Relaxed point defects in BaSr2Mg2CuLiP4 (P3)

Each is one defect in a periodic cell, named by the atoms that it adds and removes. Nearby atoms may have rearranged, and its site needn't be the most stable one. Unless it was free, the lattice is the bulk crystal's, which may come from another functional.

One P vacancy (Ba9Cu9Li9Mg18P35Sr18, charge +3), loosely relaxed in r2SCAN:
98
Lattice="11.1529 6.4391 0 0 12.8783 0 0 0 15.8991" pbc="T T T"
Mg 8.677 6.419 0.83
Mg 1.228 2.162 0.88
Mg 4.979 4.307 0.872
Mg 1.259 6.435 0.888
Mg 4.946 8.606 0.887
Mg 8.705 10.745 0.874
Mg 1.267 10.752 0.885
Mg 4.961 12.857 0.913
Mg 8.667 15.039 0.872
P 6.178 6.478 1.627
P 9.897 8.554 1.627
P 9.963 17.169 1.627
P 2.53 4.302 1.657
P 2.475 8.58 1.689
P 6.251 10.741 1.701
P 2.473 12.923 1.704
P 9.918 12.922 1.655
P 6.175 14.983 1.698
Sr 11.08 6.441 3.543
Sr 7.474 8.514 3.511
Sr 3.666 2.236 3.574
Ba 0.022 4.281 3.632
Ba 7.474 4.35 3.561
Sr 3.721 6.444 3.636
Sr 0.011 8.587 3.612
Sr 7.571 12.876 3.567
Ba 3.731 10.726 3.676
P 1.291 2.156 5.811
Cu 2.481 4.288 5.811
P 4.913 4.261 5.805
P 1.229 6.454 5.813
Cu 6.248 6.456 5.813
P 8.659 6.45 5.806
P 4.959 8.524 5.826
Cu 9.841 8.545 5.799
Cu 2.421 8.557 5.813
Cu 6.519 10.162 5.817
P 1.198 10.656 5.824
P 8.712 10.704 5.796
Cu 1.923 12.846 5.805
Cu 9.967 12.911 5.809
P 8.755 15.011 5.799
Cu 6.5 15.497 5.837
Cu 9.905 17.172 5.807
Ba 7.423 12.869 7.933
Sr 3.659 2.235 8.042
Ba 3.713 6.426 7.997
Sr 11.146 10.725 7.985
Sr 11.141 15.018 7.997
Sr 7.47 4.367 8.103
Ba 11.069 6.436 8.071
Sr 7.469 8.494 8.112
Sr 3.648 10.612 8.069
P 6.143 10.724 10
P 2.509 12.845 10.009
P 9.896 12.853 10.016
P 6.188 15.046 10
Li 1.221 2.143 10.13
P 2.429 4.285 10.066
Li 4.952 4.307 10.141
Li 1.224 6.435 10.1
P 6.211 6.406 10.122
P 2.482 8.605 10.085
Li 4.949 8.566 10.148
P 9.924 8.622 10.115
Li 1.221 10.74 10.146
Li 8.664 10.742 10.099
Li 4.957 12.872 10.078
Li 8.651 15.023 10.102
P 9.868 17.164 10.115
Li 8.681 6.439 10.274
Sr 3.712 6.439 12.237
Ba 7.416 8.628 12.225
Sr 3.723 10.745 12.222
Sr 11.152 10.736 12.214
Sr 7.424 12.881 12.215
Ba 3.723 15.015 12.2
Ba 11.144 15.019 12.21
Sr 7.424 17.155 12.236
Sr 0.019 12.882 12.253
P 8.694 6.405 14.14
P 1.209 2.149 14.176
P 4.979 4.316 14.17
P 1.265 6.411 14.182
P 4.913 8.604 14.181
P 1.274 10.772 14.172
P 8.696 10.781 14.173
P 4.977 12.842 14.189
P 8.625 15.02 14.17
Mg 2.496 4.285 14.929
Mg 6.19 6.462 14.911
Mg 2.466 8.591 14.937
Mg 9.901 8.586 14.911
Mg 2.494 12.901 14.949
Mg 9.925 12.903 14.93
Mg 6.175 15.007 14.945
Mg 9.935 17.156 14.911
Mg 6.214 10.734 14.951

One P vacancy (Ba9Cu9Li9Mg18P35Sr18, charge +1), loosely relaxed in r2SCAN:
98
Lattice="11.1529 6.4391 0 0 12.8783 0 0 0 15.8991" pbc="T T T"
Mg 1.233 2.16 0.905
Mg 4.977 4.302 0.899
Mg 1.253 6.428 0.912
Mg 8.681 6.418 0.867
Mg 4.942 8.606 0.91
Mg 8.7 10.749 0.898
Mg 1.269 10.751 0.912
Mg 4.962 12.862 0.915
Mg 8.659 15.036 0.899
P 2.53 4.29 1.682
P 6.183 6.478 1.65
P 2.47 8.574 1.7
P 9.897 8.554 1.653
P 6.247 10.736 1.688
P 2.472 12.921 1.695
P 9.904 12.921 1.677
P 6.175 14.991 1.68
P 9.961 17.17 1.654
Ba 7.457 4.318 3.628
Sr 11.119 6.442 3.625
Sr 7.464 8.537 3.576
Sr 0.004 8.591 3.641
Sr 3.72 2.157 3.681
Ba 0.014 4.291 3.671
Sr 3.72 6.442 3.668
Ba 3.764 10.786 3.734
Sr 7.473 12.881 3.66
P 1.251 2.148 5.819
Cu 2.505 4.273 5.811
P 4.955 4.282 5.813
P 1.221 6.465 5.813
Cu 6.223 6.483 5.814
P 8.655 6.458 5.81
P 4.975 8.539 5.827
Cu 2.421 8.584 5.813
Cu 9.866 8.564 5.807
Cu 6.442 10.289 5.813
P 1.2 10.692 5.823
P 8.695 10.683 5.808
Cu 2.13 12.868 5.829
Cu 9.941 12.939 5.811
P 8.715 15.044 5.815
Cu 6.348 15.283 5.797
Cu 9.936 17.149 5.812
Sr 3.701 2.152 7.929
Ba 7.368 12.858 7.877
Sr 7.446 4.325 7.996
Ba 3.705 6.428 7.97
Ba 11.101 6.436 8.013
Sr 7.464 8.521 8.044
Sr 3.686 10.687 7.986
Sr 11.148 10.731 7.95
Sr 11.144 15.019 7.973
P 6.148 10.727 10.036
P 9.91 12.852 10.026
P 6.198 15.041 10.032
Li 1.235 2.146 10.083
P 2.435 4.285 10.054
Li 4.952 4.291 10.081
Li 1.23 6.435 10.08
P 6.211 6.403 10.095
P 2.488 8.612 10.069
Li 4.949 8.579 10.099
P 9.925 8.618 10.1
Li 1.229 10.737 10.102
Li 8.666 10.748 10.067
P 2.498 12.843 10.054
Li 4.953 12.876 10.085
Li 8.653 15.016 10.057
P 9.868 17.161 10.088
Li 8.677 6.431 10.182
Ba 3.719 2.151 12.185
Sr -0.001 4.296 12.193
Sr 3.718 6.436 12.214
Ba 7.424 8.61 12.206
Sr 3.718 10.737 12.202
Sr 0.013 12.881 12.226
Sr 7.434 12.882 12.197
Ba 11.146 15.026 12.189
Sr 7.427 17.157 12.205
P 1.206 2.152 14.183
P 4.978 4.324 14.178
P 1.262 6.408 14.187
P 8.695 6.404 14.158
P 4.914 8.597 14.186
P 1.269 10.769 14.184
P 8.7 10.774 14.18
P 4.977 12.843 14.184
P 8.632 15.024 14.179
Mg 2.496 4.285 14.948
Mg 6.195 6.46 14.933
Mg 9.903 8.582 14.933
Mg 9.921 12.902 14.947
Mg 6.178 15.014 14.948
Mg 9.935 17.159 14.934
Mg 2.464 8.585 14.952
Mg 6.214 10.73 14.952
Mg 2.489 12.901 14.954

One P vacancy (Ba9Cu9Li9Mg18P35Sr18, charge -1), relaxed in r2SCAN:
98
Lattice="11.1529 6.4391 0 0 12.8783 0 0 0 15.8991" pbc="T T T"
Mg 1.234 2.159 0.919
Mg 4.971 4.3 0.925
Mg 1.255 6.429 0.937
Mg 8.683 6.421 0.901
Mg 4.931 8.619 0.944
Mg 8.694 10.752 0.911
Mg 4.965 12.857 0.913
Mg 8.655 15.021 0.924
Mg 1.289 10.747 0.95
P 2.521 4.287 1.684
P 6.186 6.482 1.658
P 2.469 8.567 1.705
P 9.895 8.553 1.658
P 6.243 10.735 1.667
P 2.483 12.926 1.683
P 9.909 12.91 1.676
P 6.167 14.982 1.688
P 9.963 17.162 1.66
Ba 7.458 4.326 3.635
Sr 7.434 8.589 3.641
Sr 3.701 2.159 3.719
Sr 3.729 6.468 3.684
Sr 0.02 8.593 3.654
Ba 11.146 10.72 3.682
Sr 7.475 12.845 3.715
Sr 0.014 12.866 3.673
Ba 3.776 10.825 3.842
P 1.228 2.169 5.82
Cu 2.484 4.267 5.811
P 4.942 4.258 5.813
P 8.658 6.441 5.827
P 1.218 6.461 5.814
Cu 6.219 6.451 5.82
P 5.002 8.493 5.816
Cu 2.413 8.557 5.804
Cu 9.903 8.571 5.823
Cu 6.348 10.466 5.76
P 1.159 10.66 5.82
Cu 2.269 12.881 5.828
Cu 9.938 12.896 5.82
P 8.702 15.022 5.822
Cu 6.354 15.29 5.799
Cu 9.924 17.124 5.811
P 8.734 10.649 5.853
Ba 7.335 12.838 7.812
Sr 3.684 2.146 7.885
Sr 3.727 10.728 7.862
Sr 11.143 10.732 7.94
Sr 11.147 15.015 7.949
Ba 0.002 0.001 7.969
Sr 7.452 4.33 7.984
Ba 3.702 6.446 7.951
Sr 7.448 8.571 7.957
Li 8.661 10.749 10.037
P 9.909 12.848 10.042
P 6.195 15.04 10.035
Li 8.651 15.004 10.016
Li 1.237 2.148 10.083
P 2.434 4.286 10.07
Li 4.944 4.289 10.056
Li 1.227 6.436 10.068
P 6.208 6.404 10.092
Li 8.68 6.446 10.118
P 2.485 8.61 10.07
Li 4.942 8.593 10.054
P 9.928 8.615 10.096
Li 1.245 10.732 10.063
P 6.148 10.731 10.052
P 2.49 12.843 10.091
Li 4.943 12.877 10.062
P 9.869 17.166 10.081
Ba 3.716 2.15 12.177
Sr 3.714 6.444 12.206
Ba 7.425 8.602 12.183
Sr 3.71 10.732 12.185
Sr 11.145 10.736 12.185
Sr 0.01 12.877 12.214
Sr 7.437 12.881 12.175
Ba 11.144 15.022 12.179
Sr 7.431 17.16 12.189
P 1.205 2.157 14.186
P 4.982 4.322 14.188
P 1.258 6.408 14.195
P 8.689 6.4 14.172
P 4.914 8.597 14.19
P 1.269 10.761 14.195
P 8.701 10.768 14.178
P 4.975 12.842 14.175
P 8.632 15.028 14.188
Mg 9.902 8.578 14.944
Mg 2.495 4.287 14.961
Mg 6.19 6.464 14.95
Mg 2.466 8.579 14.974
Mg 6.214 10.726 14.958
Mg 2.484 12.899 14.961
Mg 9.918 12.897 14.957
Mg 6.177 15.008 14.96
Mg 9.94 17.157 14.952

One P vacancy (Ba9Cu9Li9Mg18P35Sr18, charge +2, atomic moments summing to 0.3 μB), loosely relaxed in r2SCAN:
98
Lattice="11.1529 6.4391 0 0 12.8783 0 0 0 15.8991" pbc="T T T"
Mg 8.68 6.42 0.84
Mg 1.232 2.159 0.89
Mg 4.98 4.304 0.886
Mg 1.257 6.431 0.903
Mg 4.945 8.606 0.895
Mg 8.702 10.747 0.882
Mg 1.268 10.752 0.897
Mg 4.964 12.862 0.916
Mg 8.662 15.038 0.886
P 6.183 6.479 1.64
P 9.898 8.555 1.641
P 9.962 17.171 1.64
P 2.533 4.291 1.673
P 2.475 8.581 1.697
P 6.248 10.738 1.696
P 2.474 12.922 1.702
P 9.908 12.921 1.668
P 6.177 14.99 1.694
Sr 7.468 8.526 3.547
Sr 3.706 2.186 3.641
Ba 7.466 4.33 3.599
Sr 11.1 6.44 3.585
Sr 0.009 8.586 3.631
Sr 7.508 12.882 3.624
Ba 0.025 4.294 3.661
Sr 3.716 6.443 3.657
Ba 3.754 10.768 3.728
P 1.268 2.153 5.816
Cu 2.496 4.28 5.813
P 4.937 4.275 5.811
P 1.224 6.457 5.816
Cu 6.237 6.471 5.816
P 8.656 6.452 5.808
P 4.965 8.529 5.828
Cu 2.422 8.567 5.815
Cu 9.85 8.552 5.805
Cu 6.486 10.214 5.818
P 1.198 10.67 5.825
P 8.706 10.691 5.802
Cu 2 12.854 5.818
Cu 9.953 12.923 5.811
P 8.738 15.031 5.808
Cu 6.437 15.408 5.821
Cu 9.919 17.167 5.811
Ba 7.384 12.863 7.897
Sr 3.682 2.187 7.983
Ba 3.707 6.426 7.983
Ba 11.081 6.435 8.047
Sr 3.67 10.651 8.026
Sr 11.147 10.728 7.966
Sr 11.142 15.017 7.985
Sr 7.458 4.346 8.052
Sr 7.465 8.506 8.083
P 6.145 10.724 10.017
P 2.503 12.842 10.027
P 9.902 12.852 10.018
P 6.192 15.043 10.013
Li 1.228 2.144 10.103
P 2.432 4.282 10.053
Li 4.95 4.298 10.107
Li 1.226 6.434 10.085
P 6.211 6.404 10.108
P 2.485 8.609 10.073
Li 4.947 8.571 10.122
P 9.924 8.621 10.108
Li 1.224 10.738 10.121
Li 8.664 10.747 10.079
Li 4.956 12.873 10.082
Li 8.651 15.017 10.075
P 9.867 17.162 10.101
Li 8.679 6.434 10.233
Ba 3.719 2.146 12.184
Sr 0.001 4.299 12.199
Sr 3.712 6.437 12.221
Ba 7.419 8.623 12.21
Sr 3.719 10.74 12.208
Sr 0.019 12.881 12.235
Sr 7.431 12.882 12.2
Ba 11.146 15.019 12.194
Sr 7.425 17.153 12.217
P 8.694 6.406 14.142
P 1.208 2.151 14.176
P 4.979 4.319 14.173
P 1.263 6.41 14.185
P 4.915 8.601 14.18
P 1.271 10.77 14.177
P 8.699 10.777 14.172
P 4.977 12.844 14.186
P 8.629 15.022 14.174
Mg 2.496 4.285 14.938
Mg 6.193 6.461 14.921
Mg 2.465 8.588 14.944
Mg 9.903 8.585 14.92
Mg 9.923 12.902 14.938
Mg 6.178 15.011 14.95
Mg 9.935 17.158 14.921
Mg 6.215 10.733 14.951
Mg 2.492 12.901 14.952

One Ba vacancy (Ba8Cu9Li9Mg18P36Sr18, charge -2), relaxed in r2SCAN:
98
Lattice="11.1529 6.4391 0 0 12.8783 0 0 0 15.8991" pbc="T T T"
Mg 1.22 2.156 0.849
Mg 4.976 4.31 0.848
Mg 4.963 12.858 0.849
Mg 1.258 6.395 0.876
Mg 8.677 6.421 0.894
Mg 4.943 8.596 0.896
Mg 8.692 10.743 0.892
Mg 1.271 10.77 0.874
Mg 8.629 15.032 0.876
P 2.526 4.28 1.633
P 2.468 12.923 1.635
P 6.163 14.995 1.633
P 6.182 6.477 1.669
P 2.452 8.554 1.654
P 9.891 8.553 1.67
P 6.239 10.73 1.668
P 9.899 12.918 1.653
P 9.96 17.163 1.653
Sr 3.717 2.146 3.627
Ba 0.014 4.305 3.67
Sr 3.711 6.434 3.677
Sr 7.433 8.586 3.656
Ba 3.709 10.729 3.671
Sr 0.011 12.876 3.679
Sr 7.434 12.891 3.678
Sr 11.151 15.022 3.657
Ba 7.449 17.155 3.671
P 1.277 2.138 5.778
Cu 2.506 4.246 5.806
P 4.936 4.256 5.773
P 1.227 6.462 5.805
Cu 6.217 6.47 5.799
P 8.653 6.461 5.811
Cu 2.452 8.583 5.823
P 4.99 8.581 5.817
Cu 9.868 8.585 5.799
P 1.218 10.702 5.804
Cu 6.216 10.69 5.798
P 8.658 10.696 5.807
Cu 2.5 12.919 5.807
P 4.937 12.905 5.772
Cu 9.926 12.896 5.822
Cu 6.143 15.02 5.806
P 8.703 15.011 5.811
Cu 9.924 17.143 5.823
Sr 0.001 8.586 7.921
Ba 0.016 0.049 7.979
Sr 3.718 2.147 8.009
Sr 0.032 4.244 7.998
Sr 7.376 4.29 8
Ba 3.753 6.398 7.984
Sr 7.437 8.588 7.96
Sr 3.746 10.785 7.998
Ba 7.383 12.867 7.983
P 2.398 4.34 9.981
Li 1.235 6.457 10.041
Li 1.232 10.723 10.042
P 2.478 12.785 9.988
Li 8.694 15.026 10.04
P 6.281 15.069 9.989
P 6.201 6.391 10.12
Li 8.683 6.438 10.108
P 2.494 8.613 10.06
Li 4.953 8.591 10.107
P 9.956 8.614 10.117
Li 8.683 10.741 10.107
P 6.155 10.753 10.111
P 9.934 12.853 10.057
P 9.883 17.169 10.053
Li 1.574 2.126 10.447
Li 4.774 4.018 10.46
Li 4.804 13.188 10.457
Sr 0.053 4.282 12.173
Sr 3.707 6.4 12.189
Ba 0.001 8.59 12.17
Ba 7.437 8.593 12.193
Sr 3.71 10.786 12.173
Sr 0.05 12.891 12.186
Sr 7.405 12.913 12.188
Sr 7.404 17.14 12.172
P 1.182 2.151 14.135
P 4.99 4.346 14.135
P 4.988 12.831 14.134
P 1.266 6.395 14.167
P 8.698 6.401 14.173
P 4.915 8.592 14.175
P 1.269 10.779 14.163
P 8.703 10.77 14.172
P 8.623 15.029 14.166
Mg 2.54 4.203 14.825
Mg 2.531 12.977 14.829
Mg 6.089 15.023 14.825
Mg 6.192 6.446 14.92
Mg 2.461 8.581 14.924
Mg 9.915 8.58 14.92
Mg 6.207 10.739 14.918
Mg 9.919 12.9 14.923
Mg 9.931 17.159 14.924

One Sr vacancy (Ba9Cu9Li9Mg18P36Sr17, charge -2), relaxed in r2SCAN:
98
Lattice="11.1529 6.4391 0 0 12.8783 0 0 0 15.8991" pbc="T T T"
Mg 1.221 2.156 0.928
Mg 4.975 4.306 0.923
Mg 1.235 6.422 0.914
Mg 8.679 6.423 0.925
Mg 4.941 8.592 0.927
Mg 1.257 10.737 0.912
Mg 8.688 10.744 0.927
Mg 4.96 12.857 0.927
Mg 8.663 15.037 0.914
P 2.516 4.294 1.676
P 6.184 6.477 1.69
P 2.454 8.548 1.685
P 9.887 8.556 1.692
P 6.235 10.722 1.69
P 2.46 12.907 1.678
P 9.893 12.917 1.684
P 6.18 14.995 1.678
P 9.96 17.169 1.683
Ba 0.019 4.305 3.713
Sr 3.71 6.416 3.724
Sr 7.432 8.589 3.696
Ba 3.708 10.733 3.712
Sr 0.026 12.885 3.724
Sr 7.417 12.898 3.723
Sr 3.72 15.024 3.68
Sr 11.148 15.021 3.692
Ba 7.445 17.156 3.709
P 4.952 4.286 5.748
P 4.963 12.878 5.744
P 1.241 2.135 5.75
Cu 2.578 4.1 5.849
Cu 6.198 6.444 5.813
P 1.202 6.473 5.835
P 8.665 6.454 5.842
Cu 2.433 8.57 5.843
P 4.977 8.574 5.847
Cu 9.902 8.582 5.81
P 1.218 10.677 5.837
Cu 6.202 10.724 5.811
P 8.655 10.71 5.832
Cu 9.918 12.914 5.843
Cu 2.591 13.048 5.845
Cu 6.01 15.031 5.845
P 8.717 15.023 5.84
Cu 9.94 17.139 5.843
Sr 0.047 4.292 7.946
Ba 3.689 6.348 7.948
Sr 7.436 8.589 7.913
Sr 3.697 10.773 7.946
Sr 7.412 17.134 7.947
Ba 0.095 12.902 7.951
Ba 7.371 12.945 7.953
Sr 11.152 15.027 7.959
Li 1.494 2.16 9.842
Li 4.847 4.076 9.839
Li 4.819 13.097 9.842
P 6.208 6.381 10.027
Li 8.693 6.442 10.007
Li 4.95 8.579 10.007
P 9.962 8.625 10.029
Li 8.672 10.748 10.014
P 6.14 10.753 10.024
P 9.885 17.173 10.047
Li 1.222 6.475 10.104
P 2.495 8.609 10.055
Li 1.223 10.705 10.104
P 9.928 12.853 10.057
Li 8.712 15.027 10.105
P 2.401 4.39 10.233
P 2.437 12.766 10.234
P 6.318 15.043 10.237
Ba 7.435 8.593 12.142
Sr 0.022 0.036 12.161
Ba 3.717 2.152 12.17
Sr 0.009 4.268 12.155
Sr 7.411 4.303 12.153
Sr 3.74 6.405 12.158
Ba -0.001 8.591 12.196
Sr 3.741 10.752 12.157
Sr 7.397 12.878 12.162
P 1.198 2.151 14.214
P 4.983 4.329 14.211
P 1.253 6.409 14.196
P 8.692 6.415 14.191
P 4.928 8.587 14.192
P 1.263 10.76 14.193
P 8.691 10.759 14.191
P 4.976 12.842 14.214
P 8.64 15.031 14.196
Mg 2.47 8.575 14.947
Mg 9.91 12.893 14.946
Mg 9.928 17.169 14.946
Mg 2.493 4.287 14.95
Mg 6.202 6.459 14.955
Mg 9.896 8.583 14.957
Mg 6.211 10.719 14.956
Mg 2.479 12.894 14.953
Mg 6.184 15.019 14.951

One Mg vacancy (Ba9Cu9Li9Mg17P36Sr18, charge -2), relaxed in r2SCAN:
98
Lattice="11.1529 6.4391 0 0 12.8783 0 0 0 15.8991" pbc="T T T"
Mg 1.269 2.159 0.928
Mg 4.96 4.267 0.919
Mg 8.678 6.419 0.914
Mg 4.907 8.621 0.924
Mg 1.301 10.719 0.92
Mg 8.67 10.782 0.927
Mg 4.955 12.858 0.916
Mg 8.635 15 0.919
P 2.59 4.184 1.728
P 6.183 6.475 1.676
P 2.498 8.623 1.714
P 9.891 8.552 1.683
P 6.226 10.724 1.678
P 2.463 12.901 1.68
P 9.76 12.922 1.739
P 6.17 14.988 1.679
P 9.958 17.167 1.675
Sr 3.627 6.433 3.545
Sr 0.037 8.506 3.531
Ba 0.056 4.366 3.555
Sr 7.433 8.589 3.648
Sr 3.719 15.014 3.645
Sr 0.005 0.002 3.671
Ba 3.725 10.732 3.678
Sr 7.421 12.879 3.673
Ba 7.439 17.163 3.672
P 1.264 2.151 5.815
Cu 2.496 4.26 5.791
P 4.942 4.264 5.818
P 1.22 6.463 5.816
Cu 6.194 6.47 5.788
P 8.655 6.469 5.799
Cu 2.428 8.58 5.794
P 4.992 8.579 5.823
Cu 9.89 8.608 5.78
P 1.219 10.695 5.816
Cu 6.225 10.687 5.812
P 8.669 10.701 5.81
Cu 2.493 12.918 5.811
P 4.933 12.907 5.835
Cu 9.938 12.911 5.793
Cu 6.15 15.028 5.816
P 8.712 15.021 5.827
Cu 9.951 17.104 5.788
Sr 3.717 2.153 7.94
Sr 0.01 4.31 7.923
Sr 7.441 4.302 7.924
Ba 3.706 6.445 7.927
Ba 11.149 6.444 7.926
Sr 0.011 8.574 7.934
Sr 7.443 8.586 7.929
Sr 3.719 10.738 7.935
Ba 7.43 12.881 7.937
P 2.452 4.276 10.017
P 2.5 8.629 10.04
P 9.93 12.851 10.038
P 9.872 17.179 10.044
Li 1.236 2.148 10.062
Li 4.964 4.302 10.061
P 6.221 6.414 10.063
Li 8.679 6.446 10.084
Li 4.958 8.594 10.062
P 9.926 8.613 10.066
Li 1.239 10.746 10.062
P 6.163 10.733 10.073
Li 8.678 10.744 10.065
P 2.494 12.852 10.083
Li 4.962 12.886 10.114
Li 8.673 15.03 10.059
P 6.216 15.058 10.088
Li 1.251 6.438 10.163
Ba 3.697 2.194 12.228
Sr 0.003 4.293 12.198
Sr 7.435 4.294 12.214
Sr 3.73 6.441 12.212
Ba 7.431 8.605 12.212
Sr 3.703 10.709 12.229
Sr 0.009 12.882 12.229
Sr 7.477 12.883 12.249
Ba 11.149 15.044 12.192
P 1.267 6.387 13.932
P 1.196 2.162 14.2
P 4.975 4.336 14.193
P 8.696 6.406 14.182
P 4.897 8.579 14.194
P 1.266 10.744 14.192
P 8.719 10.779 14.201
P 4.976 12.841 14.183
P 8.655 15.016 14.198
Mg 6.19 6.461 14.963
Mg 9.904 8.591 14.969
Mg 6.217 10.709 14.958
Mg 2.463 12.892 14.96
Mg 6.19 15.028 14.956
Mg 9.938 17.153 14.963
Mg 2.406 4.448 15.08
Mg 2.373 8.391 15.064
Mg 10.126 12.886 15.085

One interstitial P atom (Ba9Cu9Li9Mg18P37Sr18, charge +1), loosely relaxed in r2SCAN:
100
Lattice="11.1529 6.4391 0 0 12.8783 0 0 0 15.8991" pbc="T T T"
Mg 8.681 10.681 0.847
Mg 4.915 12.814 0.838
Mg 1.209 2.141 0.878
Mg 4.966 4.261 0.904
Mg 1.223 6.391 0.891
Mg 8.663 6.383 0.917
Mg 4.917 8.512 0.879
Mg 1.248 10.717 0.888
Mg 8.63 15.01 0.9
P 6.191 10.628 1.581
P 2.445 12.886 1.639
P 6.133 14.941 1.626
P 2.499 4.27 1.661
P 6.173 6.416 1.691
P 2.443 8.518 1.659
P 9.88 8.532 1.66
P 9.871 12.88 1.651
P 9.947 17.136 1.675
Sr 7.311 12.654 3.369
Sr 0.021 0.033 3.614
Sr 3.641 2.113 3.579
Sr 7.416 8.538 3.633
Sr 0.038 8.607 3.592
Ba 3.71 10.692 3.649
Ba 11.129 10.74 3.65
Sr 3.712 6.413 3.657
Ba 7.471 17.075 3.705
P 7.744 14.435 5.472
P 1.236 2.133 5.816
Cu 2.375 4.292 5.824
P 4.844 4.259 5.811
P 1.199 6.48 5.825
Cu 6.249 6.487 5.819
P 8.685 6.502 5.801
Cu 2.449 8.594 5.815
P 4.986 8.569 5.821
Cu 9.892 8.638 5.819
Cu 6.215 10.732 5.81
P 8.631 10.689 5.795
P 1.298 10.779 5.841
Cu 2.448 12.892 5.819
P 4.778 12.852 5.837
Cu 9.851 13.023 5.792
Cu 5.645 15.004 5.838
Cu 10.111 17.486 5.786
P 9.433 15.422 6.132
Ba 0.021 0.027 8.029
Sr 3.611 2.127 8.044
Ba 3.721 6.437 7.971
Sr 7.433 8.591 7.972
Sr 3.732 10.739 7.979
Sr 11.128 10.749 7.998
Ba 7.424 12.853 8.045
Sr 7.45 17.121 7.974
Sr 0.232 8.597 8.194
P 6.232 6.381 10.032
P 2.442 4.275 10.069
Li 4.964 4.283 10.079
Li 8.687 6.424 10.087
Li 4.976 8.563 10.102
P 9.921 8.618 10.087
P 6.157 10.71 10.085
Li 8.676 10.73 10.134
P 2.5 12.846 10.117
P 9.957 12.836 10.095
Li 4.958 12.869 10.122
P 6.225 15.048 10.075
Li 8.709 15.026 10.061
P 9.907 17.174 10.13
Li 1.215 2.147 10.163
Li 1.269 6.4 10.186
P 2.539 8.596 10.16
Li 1.272 10.755 10.193
Sr 3.735 6.408 12.224
Ba 7.431 8.546 12.188
Sr 3.731 10.704 12.214
Sr 11.145 10.717 12.218
Sr 7.442 12.878 12.215
Ba 3.727 15.027 12.201
Ba 11.135 15.01 12.234
Sr 7.442 17.148 12.196
Sr 11.138 19.3 12.233
P 4.966 12.807 14.145
P 1.191 2.134 14.169
P 4.977 4.304 14.178
P 1.25 6.375 14.177
P 8.686 6.372 14.192
P 4.906 8.533 14.169
P 1.257 10.743 14.181
P 8.689 10.736 14.153
P 8.62 15.006 14.186
Mg 2.494 4.264 14.94
Mg 9.888 8.541 14.932
Mg 2.451 8.55 14.933
Mg 6.192 10.669 14.897
Mg 2.464 12.878 14.919
Mg 9.9 12.874 14.934
Mg 6.162 14.987 14.931
Mg 6.202 6.414 14.952
Mg 9.92 17.132 14.951

One interstitial P atom (Ba9Cu9Li9Mg18P37Sr18, charge +3), loosely relaxed in r2SCAN:
100
Lattice="11.1529 6.4391 0 0 12.8783 0 0 0 15.8991" pbc="T T T"
Mg 1.227 2.144 0.942
Mg 1.239 6.427 0.947
Mg 4.922 8.612 0.943
Mg 1.276 10.74 0.941
Mg 8.681 10.732 0.937
Mg 4.943 12.827 0.94
Mg 4.951 4.299 0.987
Mg 8.68 6.425 0.981
Mg 8.662 15.012 0.986
P 2.499 4.289 1.708
P 6.166 6.491 1.722
P 2.455 8.556 1.678
P 9.899 8.557 1.701
P 6.229 10.723 1.671
P 2.462 12.901 1.676
P 9.898 12.891 1.705
P 6.157 14.968 1.725
P 9.971 17.16 1.72
Sr 3.679 2.124 3.632
Ba 7.433 4.293 3.639
Sr 0.015 8.559 3.631
Sr 7.444 8.621 3.624
Ba -0.001 4.285 3.661
Sr 3.708 6.442 3.671
Ba 3.723 10.718 3.669
Sr 0.007 12.879 3.662
Sr 7.435 12.86 3.665
P 4.879 4.223 5.737
P 8.678 6.51 5.735
Cu 6.26 6.623 5.728
Cu 6.071 14.969 5.724
P 8.734 14.976 5.737
Cu 10.009 17.089 5.726
P 1.258 2.143 5.804
Cu 2.469 4.247 5.759
P 1.219 6.447 5.798
Cu 2.437 8.583 5.781
P 4.99 8.606 5.836
Cu 9.9 8.604 5.761
P 1.241 10.691 5.821
Cu 6.206 10.71 5.788
P 8.665 10.708 5.804
Cu 2.492 12.881 5.782
P 4.924 12.882 5.831
Cu 9.931 12.871 5.762
Sr 7.431 4.298 7.414
Sr 3.657 2.167 7.843
Ba 3.681 6.429 7.84
Sr 0.013 8.519 7.827
Sr 7.498 8.645 7.844
Ba 0.029 0.045 7.854
Sr 0.004 4.298 7.921
Sr 3.718 10.73 7.88
Ba 7.46 12.86 7.864
P 6.387 6.202 9.81
P 9.649 17.142 9.79
P 6.349 15.321 9.921
Li 4.852 4.342 9.995
Li 8.779 6.535 9.974
Li 8.733 14.917 9.985
Li 1.251 2.16 10.071
P 2.449 4.305 10.07
Li 1.238 6.444 10.061
P 2.477 8.595 10.076
P 9.951 8.617 10.08
Li 4.901 8.676 10.064
Li 1.339 10.747 10.069
P 6.187 10.726 10.073
Li 8.683 10.734 10.076
Li 4.916 12.785 10.069
P 9.929 12.838 10.073
P 2.498 12.87 10.08
P 7.487 4.329 10.357
Ba 3.716 2.192 12.237
Sr 0.004 4.296 12.201
Ba 7.467 8.567 12.232
Sr 3.719 10.731 12.25
Ba 11.113 15.008 12.241
Sr 0.02 0.071 12.289
Sr 3.635 6.415 12.3
Sr 7.497 12.834 12.294
Sr 7.411 17.145 13.053
P 1.205 2.153 14.196
P 1.238 6.407 14.199
P 4.905 8.582 14.173
P 8.7 10.742 14.191
P 1.263 10.77 14.171
P 4.976 12.827 14.171
P 4.889 4.328 14.305
P 8.73 6.451 14.289
P 8.66 14.95 14.302
Mg 2.433 4.283 15.018
Mg 2.451 8.579 14.971
Mg 9.922 8.609 15.011
Mg 6.213 10.708 14.964
Mg 9.932 12.844 15.015
Mg 2.486 12.898 14.969
Mg 6.143 6.527 15.065
Mg 6.13 14.927 15.069
Mg 10.013 17.156 15.062
